Relaxed structures: P63/mmc Ru(10-11) on F-43m BAs(110)

5 cells of Ru(10-11) on 4 of BAs(110), with [1-543] along [1-1-1]; the film is strained by +0.2% and −1.7% in the plane and +0.8% along its normal. The learned potential PET-MAD placed the film on the substrate, for up to three pairs of terminations. DFT then relaxed up to 6 Å on each side of the interface, with the rest of the substrate held and the rest of the film rigid, and the same atoms of each slab alone.

The strained slab of P63/mmc Ru(10-11) alone (Ru60), relaxed in r2SCAN+rVV10:
60
Lattice="6.7606 4.7805 0 -6.7606 4.7805 0 0 0 24" pbc="T T F"
Ru -1.351 1.651 6.775
Ru 1.353 1.651 6.775
Ru -2.704 6.431 6.775
Ru 0.001 6.431 6.775
Ru 2.705 6.431 6.775
Ru -4.056 4.25 7.083
Ru -1.351 4.25 7.083
Ru 1.353 4.25 7.083
Ru 4.057 4.25 7.083
Ru 0.001 9.031 7.083
Ru -2.703 2.746 8.741
Ru 0.001 2.746 8.741
Ru 2.705 2.746 8.741
Ru -1.351 7.526 8.741
Ru 1.353 7.526 8.741
Ru -5.408 5.344 9.06
Ru -2.703 5.344 9.06
Ru 0.001 5.344 9.06
Ru 2.705 5.344 9.06
Ru 5.409 5.344 9.06
Ru -4.056 3.878 10.804
Ru -1.351 3.878 10.804
Ru 1.353 3.878 10.804
Ru 4.057 3.878 10.804
Ru 0.001 8.659 10.804
Ru 0.001 1.675 11.154
Ru -4.056 6.456 11.154
Ru -1.351 6.456 11.154
Ru 1.353 6.456 11.154
Ru 4.057 6.456 11.154
Ru -5.407 4.979 12.851
Ru -2.703 4.979 12.851
Ru 0.001 4.979 12.851
Ru 2.706 4.979 12.851
Ru 5.41 4.979 12.851
Ru -1.352 2.77 13.193
Ru 1.352 2.77 13.193
Ru -2.704 7.551 13.193
Ru 0 7.55 13.193
Ru 2.704 7.551 13.193
Ru 0.001 1.295 14.945
Ru -4.055 6.076 14.945
Ru -1.351 6.076 14.945
Ru 1.354 6.076 14.945
Ru 4.058 6.076 14.945
Ru -5.41 3.871 15.252
Ru -2.706 3.871 15.252
Ru -0.002 3.871 15.252
Ru 2.702 3.871 15.252
Ru 5.407 3.871 15.252
Ru -1.351 2.352 16.94
Ru 1.353 2.352 16.94
Ru -2.703 7.133 16.94
Ru 0.001 7.133 16.94
Ru 2.705 7.133 16.94
Ru -0.002 0.156 17.226
Ru -4.058 4.937 17.226
Ru -1.354 4.937 17.226
Ru 1.35 4.937 17.226
Ru 4.055 4.937 17.226
